Relaxed crystal structures

AgZn6InTe8 (P-42m), relaxed in r2SCAN+rVV10:
{"group": "P-42m", "cell": {"a": 6.166, "c": 12.355}, "sites": [["Ag", "1a", 0, 0, 0], ["In", "1d", 0.5, 0.5, 0], ["Zn", "4m", 0, 0.5, 0.2579], ["Zn", "1c", 0, 0, 0.5], ["Zn", "1b", 0.5, 0.5, 0.5], ["Te", "4n", 0.2459, 0.2459, 0.1376], ["Te", "4n", 0.249, 0.249, 0.621]]}
